Relaxed surfaces of KSc4B6O2 (P-3m1)

Miller indices refer to the conventional cell with roughly a = 3.1 Å, c = 16.9 Å. A slab's termination, or an adsorbate's site, needn't be the most stable one. Unless it was free, the lattice is the bulk crystal's, which may come from another functional.

A (0001) slab (12 B, 2 K, 4 O and 8 Sc atoms), relaxed in r2SCAN:
26
Lattice="3.1503 0 0 0 5.4564 0 0 0 32.4659" pbc="T T F"
K 0 0.007 7.854
O 1.575 0.866 9.849
O 0 3.683 9.857
Sc 1.575 2.729 10.757
Sc 0 0 10.942
B 0 1.829 12.7
B 1.575 4.537 12.711
B 1.575 0.918 12.762
B 0 3.629 12.756
Sc 0 0.002 14.456
Sc 1.575 2.726 14.465
B 1.575 0.909 16.235
B 0 1.819 16.231
B 0 3.638 16.226
B 1.575 4.547 16.24
Sc 0 0.002 18.001
Sc 1.575 2.726 18.01
B 0 1.811 19.704
B 1.575 4.556 19.709
B 1.575 0.9 19.765
B 0 3.647 19.755
Sc 1.575 2.728 21.523
Sc 0 0 21.709
O 0 1.862 22.617
O 1.575 4.501 22.609
K 1.575 2.721 24.612

A (01-13) slab (30 B, 5 K, 10 O and 20 Sc atoms), relaxed in r2SCAN with the first 25 atoms held:
65
Lattice="3.1503 0 0 -1.5751 18.7829 0 0 0 28.7763" pbc="T T F"
B 0 0.789 12.343
Sc 1.575 2.779 12.391
B 0 4.713 12.465
O 0 12.593 12.691
Sc 1.575 13.988 13.026
B 0 15.995 13.065
B 1.575 5.165 13.256
Sc 0 7.173 13.295
O 1.575 8.568 13.63
B 1.575 16.448 13.856
Sc 0 18.382 13.93
B 0 1.588 13.977
K 1.575 11.175 14.388
B 1.575 1.978 14.799
Sc 0 3.968 14.846
B 1.575 5.902 14.92
O 1.575 13.782 15.147
Sc 0 15.177 15.482
B 1.575 17.184 15.52
B 0 6.354 15.712
Sc 1.575 8.362 15.75
O 0 9.756 16.085
B 0 17.636 16.312
Sc 0 0.788 16.386
B 1.575 2.777 16.433
K 1.575 8.575 7.045
O 0 10.541 7.605
Sc 1.575 11.677 8.136
B 0 13.735 8.419
B 1.575 14.147 8.88
Sc 0 16.143 8.964
B 1.575 17.961 9.287
Sc 0 1.64 9.867
B 0 18.402 9.897
B 1.575 3.49 10.167
O 1.575 11.506 10.193
Sc 0 12.802 10.623
B 1.575 14.893 10.627
B 0 3.926 10.818
Sc 1.575 5.911 10.866
O 0 7.187 11.137
K 0 9.714 11.348
B 0 15.284 11.393
B 1.575 0.444 11.531
Sc 1.575 17.218 11.52
B 0 3.122 17.245
Sc 1.575 5.132 17.256
B 0 7.065 17.383
K 0 12.635 17.429
O 0 15.162 17.639
Sc 1.575 16.438 17.91
B 0 18.423 17.959
B 1.575 7.456 18.149
Sc 0 9.547 18.153
B 0 0.077 18.61
O 1.575 10.844 18.584
Sc 1.575 1.926 18.909
B 0 3.948 18.879
B 1.575 4.388 19.49
Sc 0 6.207 19.812
B 1.575 8.202 19.896
B 0 8.615 20.358
Sc 1.575 10.672 20.641
O 0 11.808 21.172
K 1.575 13.774 21.732

A (01-13) slab (48 B, 8 K, 16 O and 32 Sc atoms), relaxed in r2SCAN with the first 22 atoms held:
104
Lattice="3.1503 0 0 -1.5751 18.7829 0 0 0 36.143" pbc="T T F"
O 0 9.756 16.085
B 0 17.636 16.312
Sc 0 0.788 16.386
B 1.575 2.777 16.433
K 0 12.363 16.844
B 0 3.167 17.255
Sc 1.575 5.156 17.302
B 0 7.091 17.376
O 0 14.971 17.602
Sc 1.575 16.365 17.937
B 0 18.373 17.976
B 1.575 7.543 18.167
Sc 0 9.55 18.206
O 1.575 10.945 18.541
B 0 0.042 18.767
Sc 1.575 1.976 18.841
B 0 3.966 18.888
K 1.575 13.552 19.299
B 1.575 4.356 19.71
Sc 0 6.345 19.757
B 1.575 8.279 19.831
O 1.575 16.159 20.058
K 1.575 9.145 6.088
O 0 10.731 7.419
Sc 1.575 11.899 7.977
B 0 13.845 8.379
B 1.575 14.248 8.883
Sc 0 16.225 8.968
B 1.575 18.033 9.305
Sc 0 1.678 9.899
B 0 18.465 9.915
K 0 9.425 9.959
O 1.575 11.546 10.044
B 1.575 3.488 10.231
Sc 0 12.835 10.564
B 1.575 14.951 10.615
B 0 3.924 10.867
Sc 1.575 5.87 10.897
O 0 7.172 11.101
B 0 15.353 11.383
Sc 1.575 17.267 11.531
B 1.575 0.495 11.556
B 0 0.851 12.362
Sc 1.575 2.792 12.479
B 0 4.716 12.522
O 0 12.711 12.629
Sc 1.575 14.053 12.985
B 0 16.054 13.071
Sc 0 7.226 13.232
B 1.575 5.197 13.282
O 1.575 8.486 13.642
K 1.575 11.006 13.863
B 1.575 16.476 13.865
Sc 0 18.414 13.932
B 0 1.61 14.011
B 1.575 1.991 14.822
Sc 0 3.99 14.859
B 1.575 5.923 14.936
O 1.575 13.821 15.116
Sc 0 15.162 15.478
B 1.575 17.2 15.522
B 0 6.36 15.718
Sc 1.575 8.406 15.737
B 0 0.773 20.425
Sc 0 17.51 20.406
B 0 8.716 20.621
Sc 1.575 10.754 20.665
O 0 12.095 21.027
B 1.575 1.21 21.207
Sc 0 3.143 21.284
B 1.575 5.142 21.321
B 0 5.523 22.132
Sc 1.575 7.502 22.211
B 0 9.439 22.278
K 0 14.91 22.28
O 0 17.43 22.501
B 1.575 1.936 22.861
Sc 1.575 18.69 22.911
B 1.575 9.862 23.073
Sc 0 11.862 23.159
O 1.575 13.205 23.514
B 0 2.417 23.621
Sc 1.575 4.341 23.664
B 0 6.282 23.781
B 1.575 6.638 24.587
Sc 0 8.649 24.612
B 1.575 10.563 24.76
O 1.575 18.744 25.042
Sc 1.575 1.263 25.246
B 0 3.209 25.276
B 0 10.964 25.528
Sc 1.575 13.081 25.579
B 1.575 3.645 25.912
O 0 14.369 26.099
Sc 0 5.455 26.244
B 1.575 7.451 26.228
K 1.575 16.491 26.184
B 0 7.882 26.838
Sc 1.575 9.691 27.175
B 0 11.667 27.26
B 1.575 12.071 27.764
Sc 0 14.017 28.166
O 1.575 15.184 28.724
K 0 16.771 30.056

A (10-13) slab (30 B, 5 K, 10 O and 20 Sc atoms), relaxed in r2SCAN with the first 23 atoms held:
65
Lattice="3.1503 0 0 1.5751 18.7829 0 0 0 28.1062" pbc="T T F"
B 1.575 15.609 12.005
B 1.575 11.636 12.102
Sc 3.15 13.626 12.056
B 1.575 0.354 12.702
Sc 3.15 2.417 12.691
B 3.15 11.296 12.948
Sc 1.575 9.233 12.959
B 3.15 0.014 13.548
B 1.575 14.823 13.645
Sc 3.15 16.806 13.595
O 1.575 3.02 13.993
K 3.15 5.231 14.053
O 1.575 7.441 14.113
Sc 1.575 12.438 14.511
B 3.15 14.421 14.461
B 3.15 10.447 14.558
Sc 1.575 1.229 15.147
B 1.575 17.948 15.158
Sc 3.15 8.044 15.415
B 1.575 10.107 15.404
B 3.15 17.608 16.004
B 3.15 13.635 16.101
Sc 1.575 15.618 16.051
K 3.15 9.043 7.331
Sc 3.15 4.52 7.661
B 1.575 2.643 7.934
Sc 1.575 0.27 8.646
B 3.15 2.276 8.576
O 1.575 5.18 8.798
B 1.575 17.225 8.96
O 1.575 9.58 9.294
Sc 1.575 14.768 9.544
B 3.15 16.781 9.551
B 3.15 12.917 9.835
B 3.15 1.453 10.239
Sc 1.575 3.597 10.26
Sc 3.15 10.34 10.345
B 1.575 12.483 10.462
K 1.575 6.996 10.601
B 1.575 1.169 11.071
B 3.15 15.953 11.197
Sc 1.575 17.975 11.196
O 3.15 4.169 11.441
O 3.15 8.742 11.725
O 3.15 1.72 16.381
O 3.15 6.292 16.665
Sc 3.15 11.27 16.91
B 1.575 13.291 16.909
B 1.575 9.293 17.035
K 1.575 3.465 17.505
B 3.15 16.761 17.645
Sc 3.15 0.121 17.761
Sc 1.575 6.864 17.846
B 3.15 9.008 17.867
B 1.575 16.327 18.272
B 1.575 12.463 18.555
Sc 3.15 14.476 18.562
O 1.575 0.881 18.813
B 3.15 12.019 19.147
O 1.575 5.282 19.308
B 3.15 8.185 19.53
Sc 1.575 10.191 19.46
B 1.575 7.818 20.172
Sc 3.15 5.941 20.445
K 3.15 1.418 20.775

A (10-13) slab (48 B, 8 K, 16 O and 32 Sc atoms), relaxed in r2SCAN with the first 22 atoms held:
104
Lattice="3.1503 0 0 1.5751 18.7829 0 0 0 35.4729" pbc="T T F"
B 3.15 17.608 16.004
B 3.15 13.635 16.101
Sc 1.575 15.618 16.051
O 3.15 1.831 16.449
K 1.575 4.042 16.509
O 3.15 6.253 16.569
B 1.575 13.232 16.916
B 1.575 9.259 17.014
Sc 3.15 11.249 16.967
Sc 3.15 0.04 17.602
B 3.15 16.759 17.614
Sc 1.575 6.855 17.871
B 3.15 8.918 17.859
Sc 3.15 14.429 18.506
B 1.575 16.419 18.459
B 1.575 12.446 18.557
O 1.575 0.642 18.904
K 3.15 2.853 18.964
O 1.575 5.064 19.024
Sc 1.575 10.06 19.422
B 3.15 12.043 19.372
B 3.15 8.07 19.469
Sc 3.15 4.299 7.525
K 3.15 11.138 7.474
B 1.575 2.483 7.87
B 3.15 2.147 8.547
Sc 1.575 0.152 8.63
O 1.575 5.069 8.611
B 1.575 17.136 8.976
O 1.575 9.839 9.242
Sc 1.575 14.705 9.578
B 3.15 16.699 9.58
K 1.575 7.305 9.894
B 3.15 12.897 9.884
Sc 1.575 3.528 10.148
B 3.15 1.369 10.205
Sc 3.15 10.374 10.414
B 1.575 12.47 10.536
B 1.575 1.102 11.048
B 3.15 15.89 11.228
Sc 1.575 17.915 11.204
O 3.15 4.09 11.322
O 3.15 8.636 11.651
B 1.575 15.538 12.029
B 1.575 11.588 12.146
Sc 3.15 13.577 12.14
Sc 3.15 2.376 12.628
B 1.575 0.31 12.701
Sc 1.575 9.146 12.91
B 3.15 11.234 12.963
K 3.15 5.479 13.461
Sc 3.15 16.773 13.598
B 1.575 18.778 13.552
B 1.575 14.788 13.675
O 1.575 2.99 13.9
O 1.575 7.484 14.157
Sc 1.575 12.4 14.516
B 3.15 14.398 14.482
B 3.15 10.418 14.574
Sc 1.575 1.252 15.13
B 1.575 17.948 15.163
Sc 3.15 8.004 15.422
B 1.575 10.09 15.414
B 1.575 15.588 20.059
Sc 3.15 17.673 20.051
Sc 3.15 5.643 20.343
B 1.575 7.73 20.31
B 3.15 15.259 20.898
B 3.15 11.28 20.991
Sc 1.575 13.278 20.956
O 1.575 18.194 21.316
O 3.15 3.905 21.573
B 1.575 10.889 21.798
B 1.575 6.899 21.921
Sc 3.15 8.905 21.875
K 1.575 1.416 22.012
B 3.15 14.443 22.51
Sc 1.575 16.531 22.563
Sc 1.575 4.519 22.845
B 3.15 6.584 22.772
Sc 3.15 12.1 23.333
B 1.575 14.09 23.327
B 1.575 10.14 23.444
O 3.15 17.042 23.822
O 1.575 2.805 24.151
B 3.15 9.788 24.245
Sc 1.575 7.762 24.269
B 3.15 5.793 24.425
B 1.575 13.208 24.937
Sc 3.15 15.304 25.059
Sc 3.15 3.366 25.325
B 1.575 5.526 25.268
B 3.15 12.78 25.589
K 1.575 18.372 25.579
B 3.15 8.978 25.893
Sc 1.575 10.973 25.895
O 1.575 15.838 26.231
B 1.575 8.542 26.496
Sc 3.15 6.743 26.843
O 3.15 1.826 26.862
B 1.575 4.748 26.926
B 3.15 4.412 27.603
Sc 1.575 2.596 27.948
K 3.15 14.54 27.999

A (11-20) slab (42 B, 7 K, 14 O and 28 Sc atoms), relaxed in r2SCAN with the first 39 atoms held:
91
Lattice="5.4564 0 0 0 16.9059 0 0 0 25.0108" pbc="T T F"
B 1.819 0.004 10.93
Sc 0 1.767 10.93
B 1.819 3.475 10.93
B 3.638 3.537 10.93
Sc 0 5.327 10.93
O 1.819 6.437 10.93
K 0 8.453 10.93
O 3.638 10.469 10.93
Sc 0 11.578 10.93
B 1.819 13.368 10.93
B 3.638 13.431 10.93
Sc 0 15.139 10.93
B 3.638 16.902 10.93
B 4.547 0.004 12.505
Sc 2.728 1.767 12.505
B 0.909 3.537 12.505
B 4.547 3.475 12.505
Sc 2.728 5.327 12.505
O 4.547 6.437 12.505
K 2.728 8.453 12.505
O 0.909 10.469 12.505
Sc 2.728 11.578 12.505
B 0.909 13.431 12.505
B 4.547 13.368 12.505
Sc 2.728 15.139 12.505
B 0.909 16.902 12.505
B 1.819 0.004 14.081
Sc 0 1.767 14.081
B 1.819 3.475 14.081
B 3.638 3.537 14.081
Sc 0 5.327 14.081
O 1.819 6.437 14.081
K 0 8.453 14.081
O 3.638 10.469 14.081
Sc 0 11.578 14.081
B 1.819 13.368 14.081
B 3.638 13.431 14.081
Sc 0 15.139 14.081
B 3.638 16.902 14.081
K 0 8.453 7.191
Sc 5.455 1.744 7.706
Sc 0.001 15.162 7.706
Sc 0.096 5.179 7.817
Sc 5.361 11.727 7.817
O 1.563 6.469 7.897
O 3.893 10.437 7.897
B 1.913 0.008 7.952
B 1.927 3.475 7.957
B 3.543 3.526 7.971
B 1.913 13.38 7.971
B 3.529 13.43 7.957
B 3.544 16.898 7.952
K 2.728 8.453 9.092
O 4.533 6.378 9.248
O 0.923 10.528 9.248
B 0.889 0.001 9.346
B 4.567 -0.001 9.346
Sc 2.71 5.42 9.274
Sc 2.746 11.486 9.274
Sc 2.734 1.755 9.406
B 0.895 3.524 9.375
B 4.564 3.45 9.359
B 4.561 13.382 9.375
B 0.892 13.455 9.359
Sc 2.722 15.151 9.406
Sc 2.734 1.755 15.605
B 0.895 3.524 15.636
B 4.561 13.382 15.636
Sc 2.722 15.151 15.605
B 0.889 0.001 15.665
B 4.567 -0.001 15.665
B 4.564 3.45 15.652
Sc 2.71 5.42 15.737
Sc 2.746 11.486 15.737
B 0.892 13.455 15.652
O 4.533 6.378 15.763
O 0.923 10.528 15.763
K 2.728 8.453 15.919
B 3.543 3.526 17.04
B 1.913 13.38 17.04
B 1.913 0.008 17.059
B 1.927 3.475 17.054
O 1.563 6.469 17.113
O 3.893 10.437 17.113
B 3.529 13.43 17.054
B 3.544 16.898 17.059
Sc 0.096 5.179 17.194
Sc 5.361 11.727 17.194
Sc 5.455 1.744 17.304
Sc 0.001 15.162 17.304
K 0 8.453 17.82

A (01-11) slab (24 B, 4 K, 8 O and 16 Sc atoms), relaxed in r2SCAN with the first 20 atoms held:
52
Lattice="3.1503 0 0 -1.5751 17.1246 0 0 0 26.078" pbc="T T F"
B 0 0.583 11.243
Sc 0 12.3 11.194
B 1.575 4.217 11.578
K 0 9.214 11.692
B 1.575 14.212 11.807
B 1.575 0.721 12.142
Sc 0 6.129 12.19
B 0 14.418 12.695
Sc 0 2.613 12.758
O 1.575 7.369 12.911
O 0 11.494 13.167
Sc 1.575 16.25 13.32
B 1.575 4.445 13.383
B 1.575 1.018 13.936
Sc 1.575 12.734 13.888
B 0 4.651 14.271
K 1.575 9.649 14.386
B 0 14.647 14.5
B 0 1.155 14.835
Sc 1.575 6.563 14.884
O 0 10.76 7.926
Sc 1.575 15.398 7.991
K 1.575 8.714 8.14
B 1.575 3.897 8.35
Sc 1.575 11.828 8.507
B 0 17.038 8.723
B 0 3.863 8.835
B 0 13.834 9.197
B 0 0.197 9.449
Sc 1.575 5.794 9.669
Sc 1.575 2.109 9.99
O 0 7.028 10.034
B 1.575 13.987 10.003
O 1.575 11.124 10.489
B 0 3.98 10.7
Sc 0 15.781 10.705
Sc 1.575 3.082 15.373
B 1.575 14.883 15.378
O 0 7.739 15.589
O 1.575 11.835 16.044
B 0 4.876 16.075
Sc 0 16.754 16.088
Sc 0 13.07 16.409
B 0 1.542 16.629
B 1.575 5.029 16.881
B 1.575 15 17.243
B 1.575 1.825 17.355
Sc 0 7.036 17.571
B 0 14.966 17.728
K 0 10.149 17.938
Sc 0 3.465 18.087
O 1.575 8.103 18.152

A (01-12) slab (24 B, 4 K, 8 O and 16 Sc atoms), relaxed in r2SCAN with the first 21 atoms held:
52
Lattice="3.1503 0 0 0 17.7646 0 0 0 26.5657" pbc="T T F"
B 1.575 14.677 11.217
Sc 1.575 2.519 11.318
B 0 4.424 11.659
K 0 9.72 11.861
B 0 15.016 12.063
Sc 1.575 16.921 12.404
B 1.575 4.763 12.505
B 0 1.121 12.725
Sc 0 6.746 12.821
O 0 12.197 12.973
O 1.575 8.081 13.346
Sc 1.575 13.533 13.497
B 1.575 1.393 13.593
B 0 15.515 13.813
Sc 0 3.357 13.915
B 1.575 5.262 14.255
K 1.575 10.558 14.457
B 1.575 15.854 14.659
Sc 0 17.759 15
B 0 5.601 15.102
B 1.575 1.959 15.322
O 0 10.665 7.934
Sc 1.575 11.801 8.38
K 1.575 8.668 8.526
Sc 0 1.746 8.749
B 0 13.837 8.877
B 1.575 3.529 9.196
B 1.575 14.187 9.407
Sc 0 16.12 9.785
B 0 3.868 9.924
B 1.575 0.317 10.165
Sc 1.575 5.808 10.296
O 1.575 11.382 10.432
O 0 7.157 10.504
Sc 0 12.661 10.939
B 0 0.562 10.986
Sc 1.575 7.647 15.37
O 1.575 13.09 15.79
O 0 8.927 15.855
Sc 0 14.423 16.002
B 0 2.183 16.194
B 1.575 16.34 16.36
Sc 1.575 4.242 16.533
B 0 6.165 16.885
B 0 16.628 17.082
B 1.575 6.516 17.421
Sc 1.575 0.561 17.666
Sc 0 8.537 17.911
K 0 11.679 17.864
B 0 2.677 18.006
B 1.575 2.804 18.431
O 1.575 9.677 18.357
